Relaxed point defects in Cu2CdGeSe2S2 (C2)

Each is one defect in a periodic cell, named by the atoms that it adds and removes. Nearby atoms may have rearranged, and its site needn't be the most stable one. Unless it was free, the lattice is the bulk crystal's, which may come from another functional.

One S vacancy (Cd6Cu12Ge6S11Se12, charge -2), relaxed in r2SCAN:
47
Lattice="3.4944 -8.4396 5.017 3.4944 8.4396 5.017 -5.103 0 10.0607" pbc="T T T"
Cu 1.174 -2.857 3.704
Cu 1.333 3.025 3.683
Se -0.578 -1.255 4.269
Cd 3.424 -0.016 4.987
Cd 3.476 5.694 5.082
Se 1.412 1.594 5.616
Se 1.695 -4.226 5.654
Cd 4.223 -6.332 6.233
Cu -0.306 -0.046 6.327
S 4.006 -1.486 6.998
S -2.026 1.327 7.01
S 4.039 4.148 7.035
Ge 2.261 -8.134 7.364
Ge 2.181 -2.783 7.433
Ge 2.187 2.912 7.5
S 0.381 -1.486 7.976
S 0.326 4.126 8.02
Cu -1.384 -2.779 8.647
Cu 4.713 -0.013 8.597
Cu -1.501 2.881 8.617
Se 2.883 -4.124 9.311
Se 2.996 1.584 9.316
Se -3.092 -1.19 9.382
Cd 0.827 -5.718 9.954
Cd 1.062 -0.07 10.006
Cd 0.942 5.655 10.005
Se -0.901 1.606 10.647
Se -1.114 -4.051 10.71
Se 4.88 -1.298 10.663
Cu 3.218 -2.878 11.398
Cu -2.537 0.057 11.364
Cu 3.302 2.885 11.388
S 1.527 4.181 12.041
S 1.469 -1.531 12.054
Ge -0.412 -8.297 12.552
Ge -0.371 -2.76 12.6
Ge -0.292 2.937 12.558
S -2.229 -1.452 13.006
S 3.688 1.298 12.995
S -2.063 4.278 13.041
Cu 2.01 -0.047 13.689
Se 0.183 -4.187 14.419
Se 0.342 1.591 14.433
Se 2.374 -1.267 15.744
Cu 0.631 -2.845 16.363
Cu 0.714 2.785 16.572
S 1.36 1.378 18.218

One S vacancy (Cd6Cu12Ge6S11Se12, charge -1, atomic moments summing to 0.7 μB), relaxed in r2SCAN:
47
Lattice="3.4944 -8.4396 5.017 3.4944 8.4396 5.017 -5.103 0 10.0607" pbc="T T T"
Cu 1.165 -2.88 3.679
Cu 1.296 3.091 3.756
Se -0.539 -1.235 4.248
Cd 3.458 -0.022 4.997
Cd 3.431 5.627 5.064
Se 1.426 1.58 5.629
Se 1.697 -4.212 5.658
Cd 3.984 -6.211 6.077
Cu -0.302 -0.04 6.325
S 4.028 -1.472 7.027
S -2.015 1.32 7.038
S 4.041 4.114 7.03
Ge 2.326 -8.169 7.362
Ge 2.188 -2.753 7.443
Ge 2.188 2.9 7.511
S 0.36 -1.494 7.965
S 0.35 4.142 8.026
Cu -1.395 -2.8 8.643
Cu 4.718 0.005 8.643
Cu -1.462 2.893 8.607
Se 2.859 -4.081 9.34
Se 2.946 1.557 9.335
Se -3.139 -1.246 9.365
Cd 0.843 -5.723 9.989
Cd 0.967 -0.069 10.017
Cd 0.967 5.668 10.011
Se -1.112 -4.066 10.708
Se 4.904 -1.281 10.698
Se -1.009 1.616 10.674
Cu -2.526 -0.044 11.32
Cu 3.216 -2.848 11.426
Cu 3.327 2.858 11.388
S 1.533 4.158 12.027
S 1.458 -1.524 12.068
Ge -0.408 -8.295 12.561
Ge -0.377 -2.777 12.592
Ge -0.296 2.929 12.564
S -2.224 -1.483 13.031
S 3.808 1.301 12.985
S -2.109 4.242 12.99
Cu 2.08 -0.012 13.64
Se 0.225 -4.17 14.424
Se 0.385 1.578 14.421
Se 2.407 -1.229 15.722
Cu 0.665 -2.782 16.34
Cu 0.731 2.766 16.569
S 1.369 1.387 18.248

One Se vacancy (Cd6Cu12Ge6S12Se11, charge -2), relaxed in r2SCAN:
47
Lattice="3.4944 -8.4396 5.017 3.4944 8.4396 5.017 -5.103 0 10.0607" pbc="T T T"
S 0.502 1.355 2.003
Cu 1.147 -2.815 3.556
Cu 1.18 2.67 3.724
Se -0.551 -1.233 4.311
Cd 3.399 -5.588 4.988
Cd 3.429 5.597 4.998
Cd 3.504 -0.151 5.059
Se 1.393 -4.041 5.62
Se 1.489 1.455 5.744
Cu -0.413 0.023 6.421
S -2.108 1.425 6.927
S 4.08 4.098 6.973
S 3.983 -1.555 7.068
Ge 2.243 2.874 7.532
Ge 2.133 -2.935 7.736
S 0.255 -1.493 7.952
S 0.413 4.093 8.133
Cu 4.64 -0.021 8.591
Cu -1.436 2.77 8.613
Cu -1.411 -2.878 8.736
Se -3.149 -1.273 9.382
Se 2.922 1.526 9.377
Cd 0.859 -0.08 9.935
Cd 2.376 -4.807 9.981
Cd 0.996 5.607 10.133
Se -0.822 -4.19 10.669
Se 4.887 -1.291 10.687
Se -1.11 1.549 10.713
Cu -2.849 0.009 11.43
Cu 3.271 2.769 11.466
Cu 3.271 -2.843 11.608
S 1.488 -1.481 12.026
S 1.464 4.076 12.122
Ge -0.313 -8.316 12.534
Ge -0.352 -2.765 12.478
Ge 5.606 0.123 12.541
Ge -0.395 2.862 12.587
S -2.179 -1.507 13.006
S -2.29 4.098 13.068
S 3.914 1.416 13.158
Cu 2.196 0.004 13.634
Se 0.38 -4.051 14.379
Se 0.377 1.486 14.391
Se 2.42 -1.283 15.743
Cu 0.82 2.827 16.389
Cu 0.638 -2.823 16.481
S 1.306 1.319 18.064

One Se vacancy (Cd6Cu12Ge6S12Se11, charge -1, atomic moments summing to 0.7 μB), relaxed in r2SCAN:
47
Lattice="3.4944 -8.4396 5.017 3.4944 8.4396 5.017 -5.103 0 10.0607" pbc="T T T"
S 0.481 1.318 1.976
Cu 1.153 -2.815 3.568
Cu 1.208 2.62 3.65
Se -0.558 -1.261 4.324
Cd 3.406 -5.596 4.971
Cd 3.459 5.609 4.994
Cd 3.462 -0.131 5.068
Se 1.429 -4.028 5.663
Se 1.436 1.506 5.718
Cu -0.351 -0.051 6.442
S -2.043 1.381 6.921
S 4.101 4.11 6.976
S 3.979 -1.57 7.088
Ge 2.253 2.891 7.515
Ge 2.182 -2.958 7.759
S 0.325 -1.54 7.996
S 0.381 4.087 8.065
Cu 4.643 -0.01 8.585
Cu -1.444 2.751 8.613
Cu -1.4 -2.872 8.727
Se -3.124 -1.262 9.368
Se 2.945 1.564 9.377
Cd 2.023 -4.891 9.947
Cd 0.887 -0.041 9.939
Cd 0.951 5.584 10.097
Se -0.805 -4.178 10.671
Se 4.905 -1.276 10.684
Se -1.111 1.551 10.714
Cu -2.843 0.004 11.428
Cu 3.289 2.802 11.5
Cu 3.254 -2.762 11.664
S 1.473 -1.446 12.039
S 1.457 4.089 12.108
Ge -0.304 -8.322 12.516
Ge -0.344 -2.753 12.502
Ge 5.605 0.1 12.562
Ge -0.39 2.86 12.586
S -2.178 -1.51 13.013
S -2.277 4.101 13.066
S 3.934 1.431 13.181
Cu 2.187 0.037 13.654
Se 0.394 -4.057 14.38
Se 0.363 1.498 14.405
Se 2.407 -1.275 15.733
Cu 0.837 2.829 16.396
Cu 0.647 -2.818 16.471
S 1.319 1.311 18.05

One Cd vacancy (Cd5Cu12Ge6S12Se12, charge -2), relaxed in r2SCAN:
47
Lattice="3.4944 -8.4396 5.017 3.4944 8.4396 5.017 -5.103 0 10.0607" pbc="T T T"
S 0.512 1.384 1.914
Cu 1.141 2.794 3.551
Cu 1.252 -2.885 3.711
Se -0.509 -1.292 4.343
Se 1.694 -4.184 5.686
Se 1.476 1.572 5.668
Cu -0.249 -0.021 6.403
S -2.002 1.314 7.04
S 4.068 4.138 7.047
S 4.05 -1.484 7.054
Ge 2.3 -8.314 7.522
Ge 2.196 -2.761 7.46
Ge 2.23 2.889 7.533
S 0.383 -1.49 8.031
S 0.368 4.107 8.035
Cu -1.392 -2.816 8.64
Cu 4.752 0.019 8.625
Cu -1.481 2.881 8.65
Se 2.955 -4.037 9.362
Se -3.097 -1.242 9.361
Se 2.982 1.563 9.377
Cd 0.949 -5.638 10.042
Cd 0.947 -0.003 10.041
Cd 0.949 5.598 10.042
Se -1.061 -4.041 10.724
Se 4.991 -1.249 10.727
Se -1.085 1.564 10.707
Cu 3.277 -2.821 11.449
Cu 3.371 2.867 11.441
Cu -2.861 0.015 11.464
S 1.509 -1.485 12.056
S 1.527 4.111 12.053
Ge -0.403 -8.31 12.562
Ge -0.299 -2.762 12.623
Ge -0.333 2.892 12.551
S -2.154 -1.488 13.033
S 3.898 1.308 13.049
S -2.172 4.136 13.041
Cu 2.136 -0.019 13.688
Se 0.196 -4.181 14.404
Se 0.419 1.575 14.418
Cd -1.603 -0.043 15.072
Cd -1.602 5.608 15.073
Se 2.406 -1.292 15.747
Cu 0.638 -2.885 16.377
Cu 0.749 2.786 16.537
S 1.384 1.382 18.174

One Ge vacancy (Cd6Cu12Ge5S12Se12, charge -4), loosely relaxed in r2SCAN:
47
Lattice="3.4944 -8.4396 5.017 3.4944 8.4396 5.017 -5.103 0 10.0607" pbc="T T T"
S 0.615 1.247 2.105
Cu 1.221 2.806 3.559
Cu 1.049 -2.747 3.675
Se -0.566 -1.123 4.249
Cd 3.339 -0.041 4.972
Cd 3.325 5.745 5.07
Cd 3.519 -5.832 5.234
Se 1.494 -4.097 5.684
Se 1.414 1.595 5.705
Cu -0.278 -0.117 6.365
S 4.02 -1.491 6.988
S -1.989 1.317 7.039
S 4.072 4.161 7.024
Ge 2.218 -2.773 7.53
Ge 2.224 2.923 7.533
S 0.372 4.158 8.04
S 0.418 -1.488 8.076
Cu -1.373 -2.813 8.669
Cu 4.716 -0.124 8.699
Cu -1.382 2.814 8.652
Se 2.944 -4.101 9.374
Se -3.079 -1.244 9.395
Se 3.038 1.591 9.358
Cd 0.914 -5.828 9.827
Cd 1.118 5.743 9.998
Cd 1.102 -0.04 10.093
Se -1.015 -4.117 10.708
Se -0.958 1.543 10.706
Se 5.003 -1.13 10.816
Cu 3.385 -2.762 11.384
Cu -2.758 0.038 11.478
Cu 3.228 2.806 11.503
S 1.467 4.183 12.049
S 1.532 -1.545 12.108
Ge -0.331 -8.356 12.559
Ge -0.331 -2.76 12.562
Ge -0.331 2.926 12.561
S -2.194 -1.544 13.017
S 3.821 1.244 12.958
S -2.127 4.183 13.081
Cu 2.089 0.037 13.648
Se 0.345 -4.117 14.418
Se 0.291 1.543 14.417
Se 2.413 -1.251 15.731
Cu 0.702 -2.823 16.457
Cu 0.712 2.804 16.469
S 1.326 1.313 18.085

One Ge vacancy (Cd6Cu12Ge5S12Se12, charge -3, atomic moments summing to 0.8 μB), loosely relaxed in r2SCAN:
47
Lattice="3.4944 -8.4396 5.017 3.4944 8.4396 5.017 -5.103 0 10.0607" pbc="T T T"
S 0.615 1.25 2.101
Cu 1.217 2.802 3.555
Cu 1.058 -2.756 3.668
Se -0.543 -1.117 4.243
Cd 3.351 -0.043 4.97
Cd 3.322 5.753 5.062
Cd 3.499 -5.829 5.212
Se 1.481 -4.087 5.684
Se 1.417 1.59 5.705
Cu -0.27 -0.128 6.362
S 4.023 -1.489 6.99
S -1.982 1.313 7.044
S 4.063 4.162 7.015
Ge 2.218 -2.762 7.53
Ge 2.221 2.921 7.531
S 0.38 4.163 8.049
S 0.414 -1.488 8.076
Cu -1.379 -2.811 8.664
Cu 4.708 -0.132 8.705
Cu -1.379 2.822 8.653
Se 2.954 -4.087 9.373
Se -3.083 -1.245 9.393
Se 3.03 1.59 9.358
Cd 0.937 -5.824 9.85
Cd 1.116 5.753 10.002
Cd 1.09 -0.043 10.096
Se -1.011 -4.122 10.7
Se -0.974 1.54 10.706
Se 4.988 -1.119 10.825
Cu 3.385 -2.763 11.39
Cu -2.76 0.042 11.481
Cu 3.228 2.804 11.51
S 1.472 4.177 12.048
S 1.522 -1.552 12.11
Ge -0.331 -8.352 12.56
Ge -0.331 -2.777 12.56
Ge -0.331 2.916 12.559
S -2.182 -1.549 13.014
S 3.817 1.248 12.966
S -2.131 4.174 13.08
Cu 2.09 0.039 13.647
Se 0.343 -4.121 14.424
Se 0.31 1.541 14.415
Se 2.417 -1.252 15.734
Cu 0.707 -2.821 16.462
Cu 0.71 2.812 16.467
S 1.318 1.309 18.08

One interstitial S atom (Cd6Cu12Ge6S13Se12, charge -2), loosely relaxed in r2SCAN:
49
Lattice="3.4944 -8.4396 5.017 3.4944 8.4396 5.017 -5.103 0 10.0607" pbc="T T T"
S 0.434 1.348 2.148
Cu 1.158 -2.83 3.606
Cu 0.75 2.811 3.818
Se -0.547 -1.312 4.369
Cd 3.221 5.327 4.93
Se 1.685 -4.129 5.586
Se 1.433 1.546 5.719
Cu -0.292 -0.006 6.417
S 4.012 -1.478 6.915
S -1.992 1.457 6.86
S 4.012 4.1 7.053
Ge 2.183 -2.707 7.448
Ge 2.209 8.408 7.527
Ge 2.191 2.878 7.554
S 0.3 -1.546 7.964
S 0.393 4.171 8.034
Cu -1.127 -3.257 8.402
Cu 4.75 -0.087 8.52
Cu -1.326 2.772 8.592
Se 2.911 1.334 9.217
Se 2.726 -3.926 9.428
Se -2.753 -0.559 9.555
Cd 0.771 -5.637 9.86
Cd 0.663 0.051 9.995
Cd 0.968 5.535 10.211
Se 4.98 -1.292 10.647
Se -1.124 -4.047 10.754
Se -1.075 1.812 10.85
Cu 3.663 2.506 11.132
Cu 3.221 -2.734 11.509
S 1.933 3.774 11.71
Cu -2.735 0.288 11.795
S 1.434 -1.399 12.021
Ge -0.333 -2.706 12.538
Ge -0.23 -8.27 12.588
Ge -0.303 3.353 12.652
S 3.871 1.195 12.953
S -2.67 3.959 12.982
S -2.183 -1.478 13.077
S 0.088 5.421 13.509
Cu 2.042 0.007 13.708
Se 0.493 -4.024 14.348
Se 0.399 1.679 14.352
Cd -1.579 0.111 15.002
Cd -1.387 -5.748 15.057
Se 2.447 -1.226 15.748
Cu 0.673 -2.831 16.45
Cu 0.667 2.78 16.468
S 1.349 1.329 18.06

One interstitial S atom (Cd6Cu12Ge6S13Se12, charge -1, atomic moments summing to 0.8 μB), loosely relaxed in r2SCAN:
49
Lattice="3.4944 -8.4396 5.017 3.4944 8.4396 5.017 -5.103 0 10.0607" pbc="T T T"
S 0.465 1.278 2.063
Cu 1.155 -2.822 3.579
Cu 0.756 2.72 3.759
Se -0.547 -1.299 4.352
Cd 2.993 5.193 5.017
Se 1.654 -4.095 5.589
Se 1.465 1.537 5.716
Cu -0.26 -0.007 6.397
S 4.053 -1.469 6.937
S -1.954 1.452 6.865
S 4.033 4.068 7.059
Ge 2.241 -2.715 7.444
Ge -3.679 0.141 7.517
Ge 2.209 2.854 7.571
S 0.404 -1.499 7.959
S 0.396 4.137 8.026
Cu -1.416 -2.815 8.491
Cu 4.767 -0.052 8.532
Cu -1.325 2.751 8.615
Se 2.972 1.404 9.292
Se 2.764 -3.978 9.401
Se -2.561 -0.686 9.463
Cd 0.773 -5.628 9.901
Cd 0.791 0.041 10.027
Cd 0.952 5.556 10.124
Se -1.126 -4.015 10.724
Se 4.926 -1.272 10.653
Se -1.017 1.765 10.834
Cu 3.544 2.648 11.237
Cu 3.213 -2.79 11.483
Cu -2.714 0.196 11.675
S 1.876 3.967 11.845
S 1.454 -1.439 12.035
Ge -0.334 -2.716 12.544
Ge 5.689 -0.022 12.535
Ge -0.321 3.304 12.674
S -2.682 3.899 12.926
S 3.878 1.235 12.969
S -2.17 -1.485 13.085
S -0.151 5.394 13.565
Cu 2.07 0.001 13.684
Se 0.488 -4.046 14.338
Se 0.422 1.67 14.351
Cd -1.556 0.091 15.01
Cd -1.431 -5.701 15.062
Se 2.435 -1.238 15.732
Cu 0.656 -2.857 16.434
Cu 0.712 2.766 16.473
S 1.413 1.299 18.073

One interstitial Se atom (Cd6Cu12Ge6S12Se13, charge -2), loosely relaxed in r2SCAN:
49
Lattice="3.4944 -8.4396 5.017 3.4944 8.4396 5.017 -5.103 0 10.0607" pbc="T T T"
S 0.568 1.186 2.129
S 2.02 4.529 3.129
Cu 1.218 -2.818 3.637
Cu 0.585 2.844 3.697
Se -0.6 -1.393 4.365
Se 1.672 -4.125 5.64
Se 1.414 1.635 5.636
Cu -0.246 0.008 6.312
S 3.817 -1.226 6.932
S -2.07 1.292 6.863
S 4.08 4.072 7.101
Ge 2.169 -2.673 7.46
Ge 2.216 2.866 7.533
Ge 2.232 8.369 7.512
S 0.373 -1.428 7.938
S 0.373 4.075 8.037
Cu -1.354 2.659 8.52
Cu -1.284 -2.781 8.655
Cu 4.686 -0.053 8.663
Se -3.138 -1.342 9.319
Se 2.498 -3.974 9.445
Se 3.025 1.548 9.357
Cd 0.588 -5.734 9.946
Cd 1.173 -0.191 10.034
Cd 0.919 5.389 10.176
Se -0.937 1.16 10.327
Se 5.049 -1.38 10.672
Se -1.188 -4.009 10.8
Cu -2.751 -0.112 11.347
Cu 3.506 2.739 11.382
Cu 3.317 -2.859 11.46
Se -1.776 2.872 12.015
S 1.566 -1.556 12.119
S 1.827 4.061 12.094
Ge -0.323 -8.414 12.549
Ge -0.305 -2.74 12.613
S 3.906 1.18 12.954
S -2.152 -1.477 13.06
Ge -0.016 3.572 13.434
Cu 2.255 -0.155 13.733
Se 0.518 -4.05 14.425
Se 0.66 1.455 14.525
Cd -1.62 0.242 14.855
Cd -1.552 5.35 14.983
Cd -1.364 -5.728 15.179
Se 2.433 -1.388 15.787
Cu 0.435 -2.539 16.426
Cu 0.735 2.692 16.604
S 1.39 1.259 18.211

One interstitial Se atom (Cd6Cu12Ge6S12Se13, charge -1, atomic moments summing to 0.8 μB), loosely relaxed in r2SCAN:
49
Lattice="3.4944 -8.4396 5.017 3.4944 8.4396 5.017 -5.103 0 10.0607" pbc="T T T"
S 0.542 1.189 2.092
S 2.044 4.549 3.075
Cu 1.218 -2.814 3.619
Cu 0.675 2.852 3.672
Se -0.581 -1.383 4.365
Se 1.63 -4.114 5.646
Se 1.423 1.631 5.645
Cu -0.243 0.004 6.318
S -2.063 1.285 6.879
S 3.834 -1.256 6.959
S 4.081 4.07 7.096
Ge 2.164 -2.683 7.465
Ge 2.223 2.865 7.542
Ge 2.219 8.363 7.519
S 0.373 -1.438 7.948
S 0.384 4.08 8.062
Cu -1.395 2.725 8.507
Cu -1.283 -2.797 8.658
Cu 4.688 -0.066 8.687
Se -3.106 -1.328 9.338
Se 2.575 -3.982 9.444
Se 3.028 1.55 9.368
Cd 0.656 -5.731 9.944
Cd 1.168 -0.176 10.026
Cd 0.962 5.397 10.189
Se -0.959 1.206 10.301
Se 5.039 -1.393 10.687
Se -1.163 -4.037 10.778
Cu -2.732 -0.058 11.346
Cu 3.48 2.735 11.409
Cu 3.297 -2.861 11.491
Se -1.807 2.87 12.017
S 1.555 -1.538 12.114
S 1.788 4.038 12.122
Ge -0.323 -8.411 12.554
Ge -0.318 -2.724 12.565
S -2.151 -1.471 13.048
S 3.899 1.174 12.97
Ge -0.016 3.547 13.489
Cu 2.258 -0.166 13.753
Se 0.46 -4.045 14.375
Se 0.637 1.429 14.532
Cd -1.625 0.194 14.903
Cd -1.546 5.381 14.997
Cd -1.436 -5.72 15.145
Se 2.458 -1.407 15.8
Cu 0.42 -2.558 16.338
Cu 0.738 2.696 16.595
S 1.377 1.242 18.195

One interstitial Cu atom (Cd6Cu13Ge6S12Se12, charge +1), relaxed in r2SCAN:
49
Lattice="3.4944 -8.4396 5.017 3.4944 8.4396 5.017 -5.103 0 10.0607" pbc="T T T"
S 0.565 1.328 1.995
Cu 1.193 -2.829 3.637
Cu 1.147 2.804 3.61
Se -0.498 -1.22 4.325
Se 1.462 -4.074 5.696
Se 1.472 1.546 5.652
Cu -0.254 -0.002 6.403
S 4.047 -1.513 7.017
S 4.108 4.158 7.014
S -1.98 1.335 7.057
Ge 2.29 2.904 7.425
Ge 2.217 -8.329 7.509
Ge 2.217 -2.74 7.527
S 0.382 -1.495 7.991
S 0.444 4.136 8.015
Cu 4.781 -0.114 8.627
Cu -1.326 -2.815 8.678
Cu -1.32 2.805 8.681
Se 2.981 1.533 9.303
Se 2.942 -4.075 9.369
Se -3.067 -1.266 9.362
Cd 0.944 -5.663 10.042
Cd 0.947 -0.124 10.043
Cu 0.948 2.845 10.046
Cd 0.943 5.763 10.042
Se -1.054 -4.078 10.722
Se 4.962 -1.267 10.725
Se -1.09 1.532 10.783
Cu 3.217 -2.816 11.41
Cu 3.216 2.801 11.403
Cu -2.892 -0.121 11.462
S 1.512 -1.492 12.098
S 1.452 4.14 12.071
Ge -0.324 -8.329 12.574
Ge -0.323 -2.74 12.56
Ge -0.394 2.906 12.657
S 3.871 1.331 13.028
S -2.155 -1.515 13.073
S -2.216 4.151 13.078
Cu 2.137 0.005 13.685
Se 0.432 -4.073 14.391
Se 0.417 1.55 14.434
Cd -1.604 -5.616 15.074
Cd -1.605 -0.038 15.075
Cd -1.604 5.635 15.073
Se 2.386 -1.224 15.763
Cu 0.692 -2.839 16.455
Cu 0.735 2.799 16.479
S 1.329 1.327 18.093

One interstitial Cd atom (Cd7Cu12Ge6S12Se12, charge +2), relaxed in r2SCAN:
49
Lattice="3.4944 -8.4396 5.017 3.4944 8.4396 5.017 -5.103 0 10.0607" pbc="T T T"
S 0.549 1.338 1.997
Cu 1.187 -2.829 3.622
Cu 1.139 2.813 3.603
Se -0.476 -1.21 4.308
Se 1.464 1.528 5.613
Se 1.465 -4.072 5.674
Cu -0.265 0.004 6.38
S 4.052 -1.531 7.012
S 4.131 4.168 6.997
S -1.978 1.328 7.051
Ge 2.328 2.896 7.332
Ge 2.213 -8.328 7.502
Ge 2.219 -2.752 7.516
S 0.455 4.19 7.927
S 0.385 -1.491 7.951
Cu 4.863 -0.17 8.606
Cu -1.388 2.844 8.629
Cu -1.3 -2.76 8.728
Se 3.053 1.472 9.237
Se 2.935 -4.073 9.363
Se -3.071 -1.257 9.366
Cd 0.943 -5.665 10.044
Cd 0.947 -0.248 10.044
Cd 0.948 2.826 10.045
Cd 0.946 5.888 10.049
Se -1.048 -4.073 10.724
Se 4.967 -1.265 10.719
Se -1.161 1.474 10.848
Cu 3.185 -2.764 11.356
Cu 3.289 2.811 11.448
Cu -2.974 -0.169 11.477
S 1.508 -1.489 12.138
S 1.442 4.186 12.165
Ge -0.319 -8.324 12.58
Ge -0.328 -2.749 12.568
Ge -0.434 2.895 12.751
S 3.871 1.317 13.045
S -2.159 -1.526 13.074
S -2.237 4.165 13.096
Cu 2.146 0.009 13.71
Se 0.42 -4.069 14.41
Se 0.424 1.533 14.476
Cd -1.606 -5.62 15.076
Cd -1.607 -0.061 15.075
Cd -1.601 5.654 15.075
Se 2.366 -1.213 15.782
Cu 0.7 -2.843 16.463
Cu 0.749 2.807 16.488
S 1.344 1.335 18.096

One interstitial Cd atom (Cd7Cu12Ge6S12Se12, charge +1, atomic moments summing to 0.8 μB), loosely relaxed in r2SCAN:
49
Lattice="3.4944 -8.4396 5.017 3.4944 8.4396 5.017 -5.103 0 10.0607" pbc="T T T"
S 0.568 1.313 2.008
Cu 1.23 -2.82 3.613
Cu 1.09 2.793 3.634
Se -0.455 -1.196 4.286
Cd 3.441 5.581 5.004
Se 1.484 1.552 5.649
Se 1.549 -4.071 5.655
Cu -0.261 0.025 6.36
S 4.057 -1.5 7.015
S -2.013 1.307 6.968
S 4.122 4.159 7.015
Ge 2.314 2.902 7.398
Ge 2.208 -8.317 7.498
Ge 2.245 -2.745 7.509
S 0.446 -1.447 7.92
S 0.455 4.156 7.979
Cu 4.827 -0.133 8.622
Cu -1.408 2.761 8.6
Cu -1.233 -2.668 8.74
Se -3.139 -1.327 9.327
Se 3.014 1.502 9.278
Se 2.887 -4.065 9.382
Cd 0.872 -5.647 10.002
Cd 0.913 -0.258 10.053
Cd 1.024 5.866 10.128
Cd 0.862 2.811 10.199
Se -1.225 1.274 10.607
Se -1.073 -4.031 10.73
Se 4.96 -1.26 10.724
Cu 3.229 -2.782 11.416
Cu -3.004 -0.231 11.446
Cu 3.316 2.881 11.472
S 1.53 -1.49 12.139
S 1.636 4.319 12.138
Ge -0.339 -8.348 12.555
Ge -0.305 -2.743 12.577
Ge -0.457 2.911 12.682
S 3.845 1.317 13.009
S -2.133 -1.509 13.08
S -2.344 4.162 13.11
Cu 2.121 0.038 13.718
Se 0.48 -4.065 14.404
Se 0.414 1.552 14.505
Cd -1.526 -5.635 15.078
Cd -1.585 -0.023 15.077
Se 2.38 -1.246 15.756
Cu 0.674 -2.835 16.478
Cu 0.746 2.809 16.514
S 1.348 1.328 18.114

One interstitial Ge atom (Cd6Cu12Ge7S12Se12, charge +2), loosely relaxed in r2SCAN:
49
Lattice="3.4944 -8.4396 5.017 3.4944 8.4396 5.017 -5.103 0 10.0607" pbc="T T T"
S 0.53 1.23 1.956
Cu 1.183 -2.852 3.627
Cu 1.603 2.394 3.63
Se -0.537 -1.286 4.362
Cd 3.521 5.702 5.207
Se 1.389 -4.032 5.724
Se 1.461 1.464 5.767
Cu -0.381 -0.013 6.383
Ge 4.182 -4.408 7.116
S 3.972 -1.451 7.059
S -2.06 1.336 7.05
S 4.068 4.091 7.062
Ge 2.011 -2.563 7.55
Ge 2.214 2.895 7.539
Ge 2.164 -8.397 7.577
S 0.36 4.099 8.017
S 0.211 -1.391 8.064
Cu -1.404 2.809 8.637
Cu -1.446 -2.824 8.669
Cu 4.599 -0.009 8.658
Se 2.859 -3.941 9.367
Se -3.108 -1.235 9.387
Se 2.924 1.559 9.379
Cd 0.899 -5.669 10.041
Cd 0.948 5.555 10.026
Cd 0.906 0.022 10.092
Se -1.091 -4.075 10.706
Se 4.939 -1.235 10.721
Se -1.117 1.595 10.716
Cu -2.748 -0.022 11.449
Cu 3.252 2.765 11.438
Cu 3.281 -2.808 11.495
S 1.495 -1.51 12.041
S 1.531 4.129 12.067
Ge -0.356 -8.39 12.541
Ge -0.35 -2.719 12.519
Ge -0.239 2.845 12.536
S -2.19 -1.517 13.047
S 3.857 1.305 13.061
S -2.028 4.134 13.222
Cu 2.122 -0.059 13.645
Se 0.373 -4.07 14.363
Se 0.437 1.521 14.378
Cd -1.731 -5.728 14.82
Cd -1.595 -0.032 15.022
Se 2.428 -1.298 15.718
Cu 0.695 2.804 16.404
Cu 0.741 -2.769 16.52
S 1.238 1.23 17.948

One interstitial Ge atom (Cd6Cu12Ge7S12Se12, charge +1, atomic moments summing to 0.7 μB), loosely relaxed in r2SCAN:
49
Lattice="3.4944 -8.4396 5.017 3.4944 8.4396 5.017 -5.103 0 10.0607" pbc="T T T"
S 0.534 1.157 1.978
Cu 1.208 -2.855 3.593
Cu 1.604 2.341 3.609
Se -0.552 -1.335 4.383
Cd 3.483 5.682 5.139
Se 1.383 -3.995 5.705
Se 1.442 1.478 5.767
Cu -0.385 -0.017 6.384
S -2.066 1.335 7.043
S 4.057 4.101 7.03
Ge 4.244 -4.42 7.133
S 3.931 -1.388 7.058
Ge 2.026 -2.582 7.543
Ge 2.211 2.91 7.533
S 0.354 4.104 8.017
S 0.244 -1.375 8.071
Cu -1.416 -2.807 8.648
Cu -1.413 2.815 8.636
Cu 4.6 0.01 8.673
Se 2.764 -3.964 9.386
Se -3.12 -1.251 9.375
Se 2.95 1.602 9.382
Cd 0.824 -5.671 10.041
Cd 0.942 0.039 10.085
Cd 0.957 5.5 10.069
Se -1.135 -4.052 10.701
Se 4.93 -1.243 10.722
Se -1.081 1.59 10.7
Cu -2.715 -0.007 11.429
Cu 3.277 -2.821 11.484
Cu 3.318 2.772 11.462
S 1.516 -1.49 12.019
S 1.595 4.102 12.087
Ge -0.329 -2.705 12.5
Ge -0.364 -8.376 12.554
Ge 5.666 0.004 12.618
Ge -0.227 2.857 12.571
S -2.177 -1.509 13.026
S 3.853 1.275 13.059
S -2.131 4.148 13.164
Cu 2.131 -0.082 13.659
Se 0.378 -4.042 14.337
Se 0.451 1.482 14.419
Cd -1.708 -5.698 14.906
Cd -1.614 -0.022 15.006
Se 2.452 -1.309 15.73
Cu 0.684 2.789 16.429
Cu 0.682 -2.713 16.467
S 1.251 1.258 18.011

S in place of one Cu atom (Cd6Cu11Ge6S13Se12, charge +1), loosely relaxed in r2SCAN:
48
Lattice="3.4944 -8.4396 5.017 3.4944 8.4396 5.017 -5.103 0 10.0607" pbc="T T T"
S 0.396 1.471 1.942
Cu 1.137 2.852 3.571
Cu 1.199 -2.531 3.684
Se -0.661 -1.159 4.365
Cd 3.677 0.216 5.367
Se 1.405 -4.005 5.639
Se 1.498 1.613 5.647
Cu -0.233 0.065 6.405
S -2.024 1.356 6.943
S 4.109 -1.556 7.109
S 4.07 4.218 7.054
Ge 2.176 -8.266 7.457
Ge 2.187 -2.689 7.517
Ge 2.245 2.94 7.5
S 0.354 -1.454 7.993
S 0.369 4.086 8
Cu -1.5 -2.717 8.537
Cu 4.701 0.006 8.657
Cu -1.248 2.6 8.676
Se 2.899 -4.068 9.332
Se -3.069 -1.085 9.309
Se 2.931 1.534 9.307
Cd 0.881 -5.646 9.949
Cd 0.858 0.012 10.041
Cd 0.884 5.586 9.997
Se -1.106 -4.014 10.633
Se 5.022 -1.262 10.693
Se -1.2 1.434 10.813
Cu 3.191 2.823 11.336
Cu 3.337 -2.836 11.383
S 1.575 -1.53 12.009
S 1.45 4.144 12.019
Ge -0.059 -2.989 12.493
Ge -0.384 2.892 12.497
S -2.966 -0.782 12.568
S 3.804 1.353 12.957
S -2.173 4.152 13.071
Cu 2.12 -0.006 13.583
S -1.651 -1.853 13.671
Se 0.47 1.61 14.333
Se 0.551 -4.258 14.407
Cd -1.688 -5.622 14.948
Cd -1.47 5.682 15.024
Se 2.373 -1.259 15.638
Cu 0.738 -2.879 16.421
Cu 0.679 2.868 16.414
Ge 3.145 0.075 17.469
S 1.304 1.324 17.964
